Relaxed structures from a DFT study of these cases:
- the reaction [C2H3O2]* + MoCl5 → Cl* + [C2H3O2]MoCl4 at a full inhibitor layer of acetic acid (bound by AcOH + NH2* → C2H3O2* + NH3; 4.3 per nm²), less one molecule per cell, on amorphous Si3N4 with 4.3 NH2 and 4.3 NH per nm²
- the reaction N-H* + MoCl5 → N-MoCl4* + HCl at a full inhibitor layer of acetic acid (bound by AcOH + NH2* → C2H3O2* + NH3; 4.3 per nm²), less one molecule per cell, on amorphous Si3N4 with 4.3 NH2 and 4.3 NH per nm²
- MoCl5 adsorbed on a full inhibitor layer of acetic acid (bound by AcOH + NH2* → C2H3O2* + NH3; 4.3 per nm²) on amorphous Si3N4 with 4.3 NH2 and 4.3 NH per nm²
- MoCl5 adsorbed on a full inhibitor layer of acetic acid (bound by AcOH + NH2* → C2H3O2* + NH3; 4.3 per nm²), less one molecule per cell, on amorphous Si3N4 with 4.3 NH2 and 4.3 NH per nm²
- the reaction [C2H3O2]* + MoCl5 → Cl* + [C2H3O2]MoCl4 at a full inhibitor layer of acetic acid (bound by AcOH + NH2* → C2H3O2* + NH3; 4.3 per nm²) on amorphous Si3N4 with 4.3 NH2 and 4.3 NH per nm²
- the reaction N-H* + MoCl5 → N-MoCl4* + HCl at a full inhibitor layer of acetic acid (bound by AcOH + NH2* → C2H3O2* + NH3; 4.3 per nm²) on amorphous Si3N4 with 4.3 NH2 and 4.3 NH per nm²

They can include metastable forms and reference structures, such as a clean host or a free molecule. Learned potentials proposed many of the starting structures, and made any amorphous part.

A slab (C10Cl5H33MoN41O10Si31, net moment 1.4 μB), relaxed in r2SCAN+rVV10 with the first 39 atoms held:
131
Lattice="10.7284 0 0 0.5929 10.8538 0 0 0 27.5" pbc="T T F"
H 2.188 4.547 6
H 5.754 2.33 6.18
H 10.494 4.261 6.169
H 3.997 7.335 6.398
H 6.981 8.052 6.417
H 3.483 2.948 6.589
H 6.258 10.457 6.727
H 5.228 4.859 6.786
Si 1.007 4.577 6.898
H 1.956 8.568 7.009
H 10.335 1.802 7.178
N 3.734 6.919 7.282
Si 5.192 1.868 7.478
N 3.711 2.662 7.536
N 8.811 6.255 7.483
H 2.967 10.382 7.474
N 5.474 0.144 7.553
H 8.732 0.884 7.605
H 11.187 8.916 7.608
N 0.959 6.191 7.706
Si 7.428 7.49 7.714
N 8.138 0.096 7.828
Si 4.791 5.75 7.882
Si 2.231 7.385 7.867
N 10.335 8.554 8.019
N 1.193 3.546 8.275
Si 10.277 6.88 8.401
N 3.258 10.443 8.433
Si 10.619 2.415 8.501
N 6.178 6.616 8.522
Si 6.697 0.455 8.707
N 6.376 2.136 8.839
Si 2.889 3.427 8.774
Si 9.291 9.658 8.783
Si 8.696 4.95 8.914
N 7.897 8.588 8.904
N 9.094 3.269 8.985
N 3.942 4.813 9.137
N 2.371 7.853 9.543
Si 2.265 0.796 9.615
N 0.542 1.141 9.567
Si 3.474 9.256 9.632
Si 7.489 3.037 9.84
N 9.797 5.963 9.79
N 7.264 4.747 9.872
N 3.086 2.263 9.988
N 4.978 8.63 9.999
Si 6.636 8.924 10.03
Si 6.42 6.203 10.222
N 7.107 10.531 10.341
N 9.645 10.509 10.307
Si 3.93 5.088 10.833
N 3.427 10.553 10.806
Si 10.517 0.26 10.897
Si 1.969 7.068 11.11
N 7.027 7.601 11.09
N 5.006 6.293 11.232
N 2.298 5.338 11.274
N 7.766 2.509 11.478
Si 10.032 5.75 11.458
Si 8.43 10.292 11.508
Si 3.67 2.458 11.606
N 4.665 3.799 11.637
Si 4.715 7.945 11.64
N 0.965 9.685 11.617
N 10.512 4.109 11.823
N 0.387 7.05 11.756
N 3.042 8.005 12.133
N 4.751 1.261 12.152
N 10.462 1.364 12.266
Si 9.418 2.764 12.268
Si 1.441 4.236 12.336
Si 4.382 10.716 12.267
Si 10.654 8.563 12.447
N 8.978 8.829 12.352
Si 6.443 1.713 12.513
N 2.214 2.697 12.54
N 8.707 6.005 12.504
Si 7.936 7.493 12.511
H 4.906 4.105 12.579
N 5.244 9.285 12.609
Si 2.148 9.37 12.846
N 7.316 0.303 12.851
Si 1.274 1.397 13.188
N 2.342 0 13.3
H 8.532 5.365 13.271
H 5.878 9.277 13.394
H 7.72 0.164 13.769
O 9.06 3.194 13.831
O 6.253 2.667 13.873
O 1.344 4.896 13.891
O 6.997 7.64 13.882
N 0.885 8.812 13.878
O 3.561 5.165 14.117
C 2.447 5.206 14.596
H 0.944 8.158 14.645
O 0.747 1.699 14.716
O 6.893 5.546 14.705
C 6.529 6.692 14.736
O 5.417 0.924 15.032
C 5.696 2.098 14.988
C 8.937 2.626 15.048
H 4.599 7.436 15.102
O 8.588 1.485 15.221
H 4.825 3.867 15.73
C 5.516 7.262 15.672
Cl 9.571 7.114 15.806
C 1.487 1.659 15.863
O 2.426 2.388 16.038
H 10.271 3.98 15.982
C 2.149 5.579 16.01
C 5.491 3.079 16.087
C 9.26 3.597 16.134
H 8.591 4.457 16.055
H 1.224 6.148 16.087
H 5.847 8.223 16.065
H 6.436 3.561 16.334
H 2.982 6.128 16.44
H 1.734 10.511 16.38
H 5.313 6.556 16.472
H 2.021 4.65 16.57
Cl 8.155 9.917 16.692
C 0.957 0.643 16.815
H 10.602 0.741 16.899
H 5.06 2.576 16.946
H 9.162 3.125 17.108
H 1.444 0.722 17.783
Mo 9.104 8.259 17.8
Cl 0.596 8.3 18.193
Cl 7.883 6.481 18.439
Cl 8.74 9.243 19.852

A slab (C10Cl5H33MoN41O10Si31, net moment 1 μB), relaxed in r2SCAN+rVV10 with the first 39 atoms held:
131
Lattice="10.7284 0 0 0.5929 10.8538 0 0 0 27.5" pbc="T T F"
H 2.188 4.547 6
H 5.754 2.33 6.18
H 10.494 4.261 6.169
H 3.997 7.335 6.398
H 6.981 8.052 6.417
H 3.483 2.948 6.589
H 6.258 10.457 6.727
H 5.228 4.859 6.786
Si 1.007 4.577 6.898
H 1.956 8.568 7.009
H 10.335 1.802 7.178
N 3.734 6.919 7.282
Si 5.192 1.868 7.478
N 3.711 2.662 7.536
N 8.811 6.255 7.483
H 2.967 10.382 7.474
N 5.474 0.144 7.553
H 8.732 0.884 7.605
H 11.187 8.916 7.608
N 0.959 6.191 7.706
Si 7.428 7.49 7.714
N 8.138 0.096 7.828
Si 4.791 5.75 7.882
Si 2.231 7.385 7.867
N 10.335 8.554 8.019
N 1.193 3.546 8.275
Si 10.277 6.88 8.401
N 3.258 10.443 8.433
Si 10.619 2.415 8.501
N 6.178 6.616 8.522
Si 6.697 0.455 8.707
N 6.376 2.136 8.839
Si 2.889 3.427 8.774
Si 9.291 9.658 8.783
Si 8.696 4.95 8.914
N 7.897 8.588 8.904
N 9.094 3.269 8.985
N 3.942 4.813 9.137
N 2.371 7.853 9.543
Si 2.26 0.793 9.619
N 0.537 1.149 9.582
Si 3.483 9.259 9.637
Si 7.494 3.037 9.838
N 9.795 5.962 9.789
N 7.269 4.743 9.879
N 3.084 2.262 9.986
N 4.977 8.631 10.016
Si 6.632 8.918 10.031
Si 6.418 6.199 10.214
N 7.105 10.528 10.341
N 9.645 10.515 10.316
Si 3.933 5.09 10.829
N 3.412 10.558 10.813
Si 10.519 0.262 10.91
Si 1.968 7.064 11.1
N 7.039 7.59 11.086
N 5.009 6.289 11.237
N 2.3 5.333 11.268
Si 10.025 5.744 11.45
N 7.778 2.497 11.474
Si 8.423 10.29 11.51
Si 3.673 2.456 11.596
N 4.663 3.799 11.635
Si 4.709 7.941 11.641
N 0.96 9.681 11.618
N 0.385 7.042 11.744
N 10.505 4.097 11.81
N 3.035 7.994 12.136
N 4.749 1.262 12.151
N 10.48 1.358 12.309
Si 9.42 2.759 12.277
Si 1.435 4.232 12.315
Si 4.381 10.712 12.26
Si 10.648 8.553 12.428
N 8.976 8.827 12.355
Si 6.446 1.706 12.496
N 2.22 2.702 12.538
N 8.702 5.989 12.507
Si 7.936 7.486 12.508
H 4.907 4.104 12.575
N 5.243 9.283 12.611
Si 2.143 9.358 12.838
N 7.297 0.291 12.857
Si 1.3 1.4 13.202
N 2.927 10.844 13.313
H 8.737 5.474 13.382
H 5.792 9.241 13.456
H 7.762 0.202 13.755
O 6.287 2.691 13.844
O 1.282 4.945 13.841
O 9.066 3.167 13.85
O 6.954 7.574 13.86
N 0.874 8.782 13.871
O 3.476 5.225 14.204
C 2.324 5.374 14.562
H 0.972 8.086 14.595
O 0.972 1.935 14.763
O 5.309 1.038 15.03
C 5.676 2.186 14.96
C 8.983 2.495 15.025
C 7.051 6.927 15.047
O 8.786 1.306 15.096
O 8.009 6.255 15.342
H 4.985 6.681 15.383
H 4.655 3.847 15.742
H 1.033 10.473 15.722
C 1.92 6.022 15.847
H 0.859 6.266 15.869
C 5.839 7.14 15.891
H 2.784 10.548 15.882
C 1.251 1.548 15.996
C 5.501 3.213 16.021
H 2.539 6.9 16.031
H 5.638 8.208 15.991
H 10.188 3.827 16.116
H 6.372 3.863 16.091
H 8.502 4.242 16.148
C 9.188 3.397 16.187
C 1.251 0.095 16.275
H 2.126 5.321 16.661
O 1.474 2.441 16.82
H 5.974 6.687 16.869
H 5.288 2.733 16.971
H 9.086 2.846 17.118
H 1.775 10.751 17.338
Cl 3.523 4.24 18.549
Cl 3.383 1.01 18.592
Cl 0.333 4.359 18.802
Mo 1.851 2.661 19.01
Cl 0.149 1.124 19.342
Cl 2.192 2.842 21.216

A slab (C10Cl5H33MoN41O10Si31, net moment 1 μB), relaxed in r2SCAN+rVV10 with the first 39 atoms held:
131
Lattice="10.7284 0 0 0.5929 10.8538 0 0 0 27.5" pbc="T T F"
H 2.188 4.547 6
H 5.754 2.33 6.18
H 10.494 4.261 6.169
H 3.997 7.335 6.398
H 6.981 8.052 6.417
H 3.483 2.948 6.589
H 6.258 10.457 6.727
H 5.228 4.859 6.786
Si 1.007 4.577 6.898
H 1.956 8.568 7.009
H 10.335 1.802 7.178
N 3.734 6.919 7.282
Si 5.192 1.868 7.478
N 3.711 2.662 7.536
N 8.811 6.255 7.483
H 2.967 10.382 7.474
N 5.474 0.144 7.553
H 8.732 0.884 7.605
H 11.187 8.916 7.608
N 0.959 6.191 7.706
Si 7.428 7.49 7.714
N 8.138 0.096 7.828
Si 4.791 5.75 7.882
Si 2.231 7.385 7.867
N 10.335 8.554 8.019
N 1.193 3.546 8.275
Si 10.277 6.88 8.401
N 3.258 10.443 8.433
Si 10.619 2.415 8.501
N 6.178 6.616 8.522
Si 6.697 0.455 8.707
N 6.376 2.136 8.839
Si 2.889 3.427 8.774
Si 9.291 9.658 8.783
Si 8.696 4.95 8.914
N 7.897 8.588 8.904
N 9.094 3.269 8.985
N 3.942 4.813 9.137
N 2.371 7.853 9.543
Si 2.264 0.795 9.619
N 0.542 1.151 9.583
Si 3.481 9.26 9.639
Si 7.489 3.038 9.835
N 9.797 5.961 9.785
N 7.267 4.743 9.876
N 3.091 2.262 9.986
N 4.978 8.638 10.024
Si 6.634 8.919 10.036
Si 6.417 6.199 10.215
N 7.111 10.53 10.341
N 9.652 10.521 10.307
Si 3.933 5.088 10.829
N 3.414 10.56 10.817
Si 10.524 0.261 10.907
Si 1.967 7.063 11.102
N 7.034 7.589 11.093
N 5.006 6.29 11.234
N 2.3 5.332 11.267
Si 10.028 5.742 11.443
N 7.767 2.496 11.472
Si 8.435 10.294 11.501
Si 3.676 2.453 11.598
N 4.663 3.799 11.642
Si 4.704 7.939 11.643
N 0.964 9.68 11.617
N 11.112 7.041 11.744
N 10.509 4.095 11.798
N 3.033 7.993 12.139
N 4.752 1.258 12.158
N 10.474 1.358 12.307
Si 9.419 2.76 12.261
Si 1.437 4.231 12.315
N 8.98 8.83 12.336
Si 4.381 10.709 12.266
Si 10.649 8.553 12.431
Si 6.452 1.703 12.508
N 2.22 2.698 12.535
N 8.688 5.978 12.481
Si 7.947 7.49 12.503
H 4.892 4.108 12.585
N 5.252 9.278 12.615
Si 2.141 9.357 12.844
N 7.348 0.313 12.852
Si 1.295 1.403 13.201
H 8.739 5.438 13.336
N 2.925 10.845 13.323
H 5.698 9.2 13.518
H 7.67 0.091 13.783
O 9.033 3.229 13.809
O 1.282 4.94 13.839
O 6.258 2.648 13.888
O 7.022 7.577 13.907
N 0.869 8.789 13.869
O 3.48 5.2 14.205
C 2.331 5.35 14.569
H 0.928 8.121 14.622
O 0.942 1.969 14.743
O 5.399 0.879 14.996
C 5.649 2.061 14.965
C 8.894 2.668 15.029
C 7.634 7.528 15.117
O 8.782 1.482 15.212
O 8.824 7.343 15.221
H 4.794 3.883 15.649
H 0.718 10.541 15.605
H 8.256 4.528 15.859
C 1.929 5.97 15.867
H 0.889 6.29 15.864
H 2.44 10.488 15.949
C 1.03 1.553 15.992
C 5.341 3.028 16.052
C 8.938 3.71 16.095
H 9.944 4.137 16.112
H 2.603 6.79 16.112
H 5.811 7.077 16.115
C 0.903 0.101 16.246
C 6.675 7.732 16.242
H 6.31 8.763 16.215
H 6.27 3.408 16.481
H 2.05 5.216 16.65
H 4.767 2.535 16.829
O 1.203 2.426 16.85
H 8.717 3.278 17.067
H 7.165 7.548 17.194
H 1.297 10.754 17.292
Cl 2.975 0.844 18.635
Cl 3.323 4.063 18.647
Cl 10.875 4.386 18.82
Mo 1.544 2.588 19.044
Cl 10.464 1.171 19.342
Cl 1.871 2.713 21.259

A slab (C10H33N41O10Si31), relaxed in r2SCAN+rVV10 with the first 39 atoms held:
125
Lattice="10.7284 0 0 0.5929 10.8538 0 0 0 25" pbc="T T F"
H 2.188 4.547 6
H 5.754 2.33 6.18
H 10.494 4.261 6.169
H 3.997 7.335 6.398
H 6.981 8.052 6.418
H 3.483 2.948 6.589
H 6.258 10.457 6.727
H 5.228 4.859 6.786
Si 1.007 4.577 6.898
H 1.956 8.568 7.009
H 10.335 1.802 7.179
N 3.734 6.919 7.282
Si 5.192 1.868 7.478
N 3.711 2.662 7.536
N 8.811 6.255 7.483
H 2.967 10.382 7.474
N 5.474 0.144 7.553
H 8.732 0.884 7.606
H 11.187 8.916 7.608
N 0.959 6.191 7.706
Si 7.428 7.49 7.714
N 8.138 0.096 7.828
Si 4.791 5.75 7.882
Si 2.231 7.385 7.867
N 10.335 8.554 8.019
N 1.193 3.546 8.275
Si 10.277 6.88 8.401
N 3.258 10.443 8.433
Si 10.619 2.415 8.501
N 6.178 6.616 8.522
Si 6.697 0.455 8.707
N 6.376 2.136 8.839
Si 2.889 3.427 8.774
Si 9.291 9.658 8.783
Si 8.696 4.95 8.914
N 7.897 8.588 8.904
N 9.094 3.269 8.985
N 3.942 4.813 9.137
N 2.371 7.853 9.543
Si 2.26 0.793 9.617
N 0.537 1.144 9.575
Si 3.485 9.259 9.635
Si 7.494 3.037 9.839
N 9.795 5.962 9.79
N 7.269 4.744 9.88
N 3.079 2.264 9.989
N 4.978 8.627 10.012
Si 6.633 8.919 10.032
Si 6.419 6.2 10.213
N 7.103 10.529 10.343
N 9.642 10.513 10.315
Si 3.932 5.091 10.83
N 3.417 10.558 10.808
Si 10.516 0.262 10.903
Si 1.969 7.066 11.102
N 7.043 7.589 11.086
N 5.011 6.288 11.24
N 2.299 5.334 11.272
N 7.775 2.504 11.479
Si 10.031 5.747 11.452
Si 8.42 10.297 11.513
Si 3.668 2.456 11.601
N 4.66 3.798 11.634
Si 4.709 7.941 11.638
N 0.965 9.686 11.619
N 0.386 7.047 11.747
N 10.508 4.103 11.818
N 3.037 7.995 12.137
N 4.75 1.264 12.156
N 10.468 1.359 12.29
Si 9.42 2.762 12.28
Si 1.439 4.23 12.324
Si 4.382 10.711 12.255
Si 10.654 8.561 12.432
N 8.979 8.834 12.358
Si 6.442 1.717 12.5
N 2.221 2.7 12.549
N 8.71 5.995 12.514
Si 7.945 7.49 12.503
H 4.907 4.104 12.573
N 5.248 9.282 12.606
Si 2.148 9.362 12.843
N 7.29 0.298 12.865
Si 1.285 1.391 13.197
N 2.939 10.843 13.304
H 8.718 5.463 13.379
H 5.828 9.252 13.429
H 7.769 0.233 13.759
O 6.28 2.722 13.834
O 9.083 3.166 13.86
O 1.299 4.943 13.857
O 6.979 7.596 13.867
N 0.879 8.79 13.877
O 3.495 5.25 14.186
C 2.347 5.362 14.568
H 0.979 8.093 14.599
O 0.861 1.773 14.742
C 5.662 2.272 14.965
C 6.974 6.897 15.021
O 5.267 1.137 15.083
C 9.006 2.525 15.05
O 8.633 1.384 15.171
O 7.838 6.107 15.316
H 4.89 6.864 15.305
H 4.819 4.091 15.61
C 1.669 1.812 15.842
C 5.772 7.218 15.847
C 1.968 5.978 15.881
H 0.903 6.2 15.934
H 2.786 0.054 16.018
C 5.527 3.348 15.987
H 10.409 3.8 15.99
H 5.682 8.299 15.972
H 6.481 3.857 16.13
H 2.563 6.875 16.051
O 2.111 2.857 16.24
C 9.407 3.414 16.18
H 8.741 4.275 16.223
H 1.651 10.667 16.309
C 1.897 0.484 16.487
H 2.21 5.256 16.662
H 5.833 6.724 16.813
H 5.155 2.929 16.918
H 9.381 2.858 17.114
H 2.093 0.62 17.549

A slab (C10H33N41O10Si31), relaxed in r2SCAN+rVV10 with the first 39 atoms held:
125
Lattice="10.7284 0 0 0.5929 10.8538 0 0 0 25" pbc="T T F"
H 2.188 4.547 6
H 5.754 2.33 6.18
H 10.494 4.261 6.169
H 3.997 7.335 6.398
H 6.981 8.052 6.418
H 3.483 2.948 6.589
H 6.258 10.457 6.727
H 5.228 4.859 6.786
Si 1.007 4.577 6.898
H 1.956 8.568 7.009
H 10.335 1.802 7.179
N 3.734 6.919 7.282
Si 5.192 1.868 7.478
N 3.711 2.662 7.536
N 8.811 6.255 7.483
H 2.967 10.382 7.474
N 5.474 0.144 7.553
H 8.732 0.884 7.606
H 11.187 8.916 7.608
N 0.959 6.191 7.706
Si 7.428 7.49 7.714
N 8.138 0.096 7.828
Si 4.791 5.75 7.882
Si 2.231 7.385 7.867
N 10.335 8.554 8.019
N 1.193 3.546 8.275
Si 10.277 6.88 8.401
N 3.258 10.443 8.433
Si 10.619 2.415 8.501
N 6.178 6.616 8.522
Si 6.697 0.455 8.707
N 6.376 2.136 8.839
Si 2.889 3.427 8.774
Si 9.291 9.658 8.783
Si 8.696 4.95 8.914
N 7.897 8.588 8.904
N 9.094 3.269 8.985
N 3.942 4.813 9.137
N 2.371 7.853 9.543
Si 2.26 0.794 9.617
N 0.537 1.142 9.573
Si 3.485 9.26 9.636
Si 7.493 3.038 9.836
N 9.797 5.962 9.789
N 7.269 4.743 9.878
N 3.081 2.263 9.989
N 4.979 8.631 10.019
Si 6.635 8.918 10.035
Si 6.419 6.199 10.212
N 7.106 10.529 10.345
N 9.643 10.504 10.317
Si 3.932 5.092 10.829
N 3.416 10.559 10.81
Si 10.515 0.259 10.902
Si 1.966 7.068 11.104
N 7.051 7.585 11.081
N 5.011 6.291 11.237
N 2.299 5.336 11.274
Si 10.03 5.747 11.449
N 7.774 2.501 11.472
Si 8.422 10.295 11.518
Si 3.668 2.456 11.603
N 4.659 3.799 11.634
Si 4.703 7.941 11.641
N 0.96 9.686 11.63
N 10.51 4.104 11.816
N 11.112 7.048 11.75
N 3.034 7.996 12.14
N 4.749 1.265 12.162
N 10.466 1.361 12.281
Si 9.418 2.762 12.272
Si 1.439 4.23 12.322
Si 4.381 10.712 12.258
Si 10.65 8.56 12.442
N 8.973 8.833 12.374
Si 6.445 1.72 12.499
N 2.217 2.698 12.546
N 8.704 5.988 12.507
Si 7.939 7.485 12.503
H 4.909 4.105 12.572
N 5.256 9.283 12.601
Si 2.145 9.362 12.849
N 7.307 0.31 12.864
Si 1.28 1.391 13.191
N 2.939 10.843 13.312
H 8.758 5.468 13.376
H 5.757 9.227 13.474
H 7.723 0.188 13.779
O 6.283 2.735 13.826
O 9.078 3.182 13.846
O 6.937 7.545 13.849
O 1.309 4.929 13.861
N 0.879 8.785 13.884
O 3.508 5.238 14.188
C 2.362 5.33 14.579
H 0.975 8.089 14.608
O 0.81 1.737 14.731
C 5.714 2.259 14.972
O 5.361 1.112 15.095
C 8.993 2.59 15.06
C 7.126 7.008 15.071
O 8.602 1.464 15.23
O 8.166 6.491 15.407
H 5.084 6.589 15.424
H 4.768 3.993 15.69
C 1.596 1.769 15.845
C 1.984 5.897 15.914
C 5.9 7.13 15.916
C 5.576 3.327 16.004
H 10.45 3.823 15.968
H 0.929 6.162 15.961
H 5.605 8.18 15.984
O 2.291 2.718 16.097
C 9.415 3.525 16.147
H 6.488 3.921 16.066
H 8.823 4.441 16.11
H 2.615 6.756 16.141
H 2.364 10.546 16.113
C 1.424 0.553 16.689
H 2.182 5.125 16.661
H 0.361 0.394 16.879
H 6.083 6.725 16.907
H 5.327 2.885 16.964
H 9.317 3.042 17.116
H 1.985 0.645 17.615

A slab (C10Cl5H33MoN41O10Si31, net moment 1 μB), relaxed in r2SCAN+rVV10 with the first 39 atoms held:
131
Lattice="10.7284 0 0 0.5929 10.8538 0 0 0 27.5" pbc="T T F"
H 2.188 4.547 6
H 5.754 2.33 6.18
H 10.494 4.261 6.169
H 3.997 7.335 6.398
H 6.981 8.052 6.417
H 3.483 2.948 6.589
H 6.258 10.457 6.727
H 5.228 4.859 6.786
Si 1.007 4.577 6.898
H 1.956 8.568 7.009
H 10.335 1.802 7.178
N 3.734 6.919 7.282
Si 5.192 1.868 7.478
N 3.711 2.662 7.536
N 8.811 6.255 7.483
H 2.967 10.382 7.474
N 5.474 0.144 7.553
H 8.732 0.884 7.605
H 11.187 8.916 7.608
N 0.959 6.191 7.706
Si 7.428 7.49 7.714
N 8.138 0.096 7.828
Si 4.791 5.75 7.882
Si 2.231 7.385 7.867
N 10.335 8.554 8.019
N 1.193 3.546 8.275
Si 10.277 6.88 8.401
N 3.258 10.443 8.433
Si 10.619 2.415 8.501
N 6.178 6.616 8.522
Si 6.697 0.455 8.707
N 6.376 2.136 8.839
Si 2.889 3.427 8.774
Si 9.291 9.658 8.783
Si 8.696 4.95 8.914
N 7.897 8.588 8.904
N 9.094 3.269 8.985
N 3.942 4.813 9.137
N 2.371 7.853 9.543
Si 2.256 0.792 9.625
N 0.539 1.144 9.586
Si 3.464 9.276 9.633
N 9.801 5.968 9.796
Si 7.482 3.034 9.852
N 7.268 4.749 9.875
N 3.102 2.249 9.969
N 4.967 8.663 9.966
Si 6.616 8.965 9.984
Si 6.392 6.185 10.208
N 7.119 10.548 10.317
N 9.684 10.481 10.312
Si 3.9 5.076 10.826
N 3.384 10.539 10.821
Si 10.546 0.244 10.939
Si 1.92 7.052 11.062
N 2.251 5.334 11.212
N 4.972 6.28 11.195
N 6.848 7.675 11.157
N 7.735 2.492 11.487
Si 9.996 5.75 11.473
Si 8.431 10.296 11.479
Si 3.666 2.447 11.59
N 4.651 3.794 11.628
Si 4.91 7.953 11.582
N 1.008 9.669 11.709
N 11.097 7.047 11.789
N 10.487 4.131 11.888
N 4.719 1.238 12.144
N 3.017 7.911 12.203
N 10.438 1.367 12.29
Si 9.382 2.759 12.31
Si 1.437 4.241 12.324
N 8.937 8.798 12.258
Si 4.304 10.721 12.301
N 8.602 5.999 12.415
Si 10.605 8.575 12.394
Si 6.412 1.67 12.53
N 2.191 2.702 12.467
Si 7.879 7.505 12.527
H 4.924 4.106 12.56
N 5.169 9.29 12.651
N 7.324 0.278 12.832
H 3.197 7.232 12.963
Si 2.131 9.348 13.123
Si 1.251 1.455 13.201
H 8.418 5.343 13.168
N 2.269 0.055 13.321
H 5.787 9.309 13.452
O 3.696 5.531 13.75
H 7.616 0.026 13.768
O 8.965 3.229 13.837
O 6.202 2.549 13.937
O 1.566 4.851 13.897
O 7.027 7.664 13.937
N 0.648 8.844 13.948
C 2.732 5.24 14.44
O 6.647 5.515 14.471
O 0.718 1.982 14.687
C 6.65 6.672 14.803
O 5.435 0.671 14.929
C 5.705 1.843 15.011
C 8.751 2.623 15.039
Cl 3.046 8.496 15.141
O 8.618 1.436 15.161
Cl 10.085 6.52 15.303
O 2.801 2.21 15.458
C 1.613 2.268 15.663
Mo 11.114 8.602 15.801
H 7.847 4.294 15.948
C 2.767 5.286 15.919
H 5.6 3.721 16.039
C 8.685 3.623 16.137
H 9.576 4.243 16.125
C 6.298 7.197 16.148
H 5.773 8.149 16.083
Cl 8.988 9.355 16.106
H 3.468 6.053 16.234
C 5.597 2.655 16.254
H 3.124 4.315 16.266
H 1.787 5.486 16.337
H 5.712 6.459 16.69
H 7.237 7.377 16.679
H 4.695 2.352 16.777
Cl 1.09 10.541 16.817
H 6.454 2.406 16.88
C 0.992 2.706 16.948
H 0.791 3.776 16.89
H 10.785 2.191 17.131
H 8.575 3.124 17.096
Cl 1.124 7.547 17.74
H 1.693 2.529 17.76

A slab (C10Cl4H32MoN41O10Si31, net moment 1 μB), relaxed in r2SCAN+rVV10 with the first 39 atoms held:
129
Lattice="10.7284 0 0 0.5929 10.8538 0 0 0 27.5" pbc="T T F"
H 2.188 4.547 6
H 5.754 2.33 6.18
H 10.494 4.261 6.169
H 3.997 7.335 6.398
H 6.981 8.052 6.417
H 3.483 2.948 6.589
H 6.258 10.457 6.727
H 5.228 4.859 6.786
Si 1.007 4.577 6.898
H 1.956 8.568 7.009
H 10.335 1.802 7.178
N 3.734 6.919 7.282
Si 5.192 1.868 7.478
N 3.711 2.662 7.536
N 8.811 6.255 7.483
H 2.967 10.382 7.474
N 5.474 0.144 7.553
H 8.732 0.884 7.605
H 11.187 8.916 7.608
N 0.959 6.191 7.706
Si 7.428 7.49 7.714
N 8.138 0.096 7.828
Si 4.791 5.75 7.882
Si 2.231 7.385 7.867
N 10.335 8.554 8.019
N 1.193 3.546 8.275
Si 10.277 6.88 8.401
N 3.258 10.443 8.433
Si 10.619 2.415 8.501
N 6.178 6.616 8.522
Si 6.697 0.455 8.707
N 6.376 2.136 8.839
Si 2.889 3.427 8.774
Si 9.291 9.658 8.783
Si 8.696 4.95 8.914
N 7.897 8.588 8.904
N 9.094 3.269 8.985
N 3.942 4.813 9.137
N 2.371 7.853 9.543
Si 2.257 0.792 9.619
N 0.532 1.141 9.583
Si 3.479 9.261 9.633
Si 7.49 3.038 9.841
N 9.808 5.962 9.789
N 7.267 4.744 9.874
N 3.087 2.256 9.98
N 4.972 8.639 10.021
Si 6.628 8.923 10.026
Si 6.419 6.202 10.213
N 7.112 10.529 10.337
N 9.653 10.49 10.322
Si 3.935 5.087 10.832
N 3.398 10.55 10.813
Si 10.511 0.266 10.92
Si 1.967 7.06 11.106
N 7.03 7.601 11.079
N 5.008 6.291 11.235
N 2.296 5.335 11.259
N 7.774 2.498 11.479
Si 10.024 5.737 11.453
Si 8.423 10.286 11.511
Si 3.675 2.448 11.594
N 4.668 3.79 11.622
Si 4.707 7.941 11.64
N 0.939 9.681 11.678
N 10.522 4.109 11.827
N 0.387 7.037 11.779
N 4.752 1.252 12.144
N 3.026 7.993 12.145
N 10.462 1.363 12.301
Si 9.419 2.769 12.286
Si 1.453 4.229 12.323
Si 4.379 10.712 12.259
N 8.664 5.97 12.449
N 8.961 8.818 12.38
Si 6.444 1.712 12.513
N 2.21 2.687 12.512
Si 7.916 7.471 12.502
Si 10.629 8.535 12.451
H 4.919 4.09 12.563
N 5.25 9.28 12.612
N 7.349 0.324 12.851
Si 2.168 9.365 12.855
Si 1.291 1.4 13.198
H 8.53 5.353 13.244
N 2.931 10.851 13.298
H 5.694 9.212 13.517
H 7.529 0.018 13.794
O 6.232 2.694 13.847
O 9.102 3.268 13.84
O 1.445 4.838 13.904
O 6.997 7.594 13.892
N 0.888 8.762 13.931
O 3.661 5.212 14.015
C 2.585 5.111 14.566
O 0.774 1.688 14.766
O 7.083 5.525 14.774
C 6.684 6.66 14.825
O 5.493 0.925 15.029
C 5.736 2.106 14.98
C 8.885 2.752 15.066
O 8.406 1.664 15.249
Cl 9.946 6.852 15.261
H 4.821 7.427 15.423
O 2.81 2.269 15.508
C 1.679 1.933 15.749
H 5.077 3.974 15.725
Mo 0.591 8.576 15.826
C 5.793 7.219 15.878
H 10.282 4.054 15.998
C 2.413 5.271 16.041
C 5.574 3.079 16.095
H 8.615 4.577 16.092
Cl 2.824 9.076 16.055
C 9.263 3.703 16.151
H 6.183 8.167 16.251
Cl 9.997 10.234 16.338
H 6.561 3.382 16.442
H 1.374 5.251 16.351
H 2.875 6.202 16.366
H 2.956 4.454 16.519
H 5.666 6.504 16.686
H 5.013 2.613 16.899
C 1.144 1.737 17.132
H 9.153 3.225 17.121
H 10.793 1.644 17.153
H 1.586 0.818 17.525
H 1.477 2.559 17.765
Cl 0.763 7.538 17.931
